Relaxed crystal structures

HoTiFe8Co3 (Imm2), relaxed in r2SCAN:
{"group": "Imm2", "cell": {"a": 4.771, "b": 8.402, "c": 8.495}, "sites": [["Ho", "2a", 0, 0, 0], ["Ti", "2a", 0, 0, 0.3809], ["Fe", "2b", 0, 0.5, 0.268], ["Fe", "2b", 0, 0.5, 0.7336], ["Fe", "4d", 0, 0.292, 0.5059], ["Fe", "8e", 0.2508, 0.2519, 0.2542], ["Co", "2a", 0, 0, 0.6539], ["Co", "4d", 0, 0.359, 0.0031]]}

ErFe2Co2B (Cmm2), relaxed in r2SCAN:
{"group": "Cmm2", "cell": {"a": 5.096, "b": 8.61, "c": 6.928}, "sites": [["Er", "2a", 0, 0, 0], ["Er", "2a", 0, 0, 0.4987], ["Fe", "2b", 0, 0.5, 0.2132], ["Fe", "2b", 0, 0.5, 0.777], ["Fe", "4c", 0.25, 0.25, 0.7779], ["Co", "4c", 0.25, 0.25, 0.2097], ["Co", "4e", 0, 0.3301, 0.4935], ["B", "4e", 0, 0.3297, 0.9976]]}
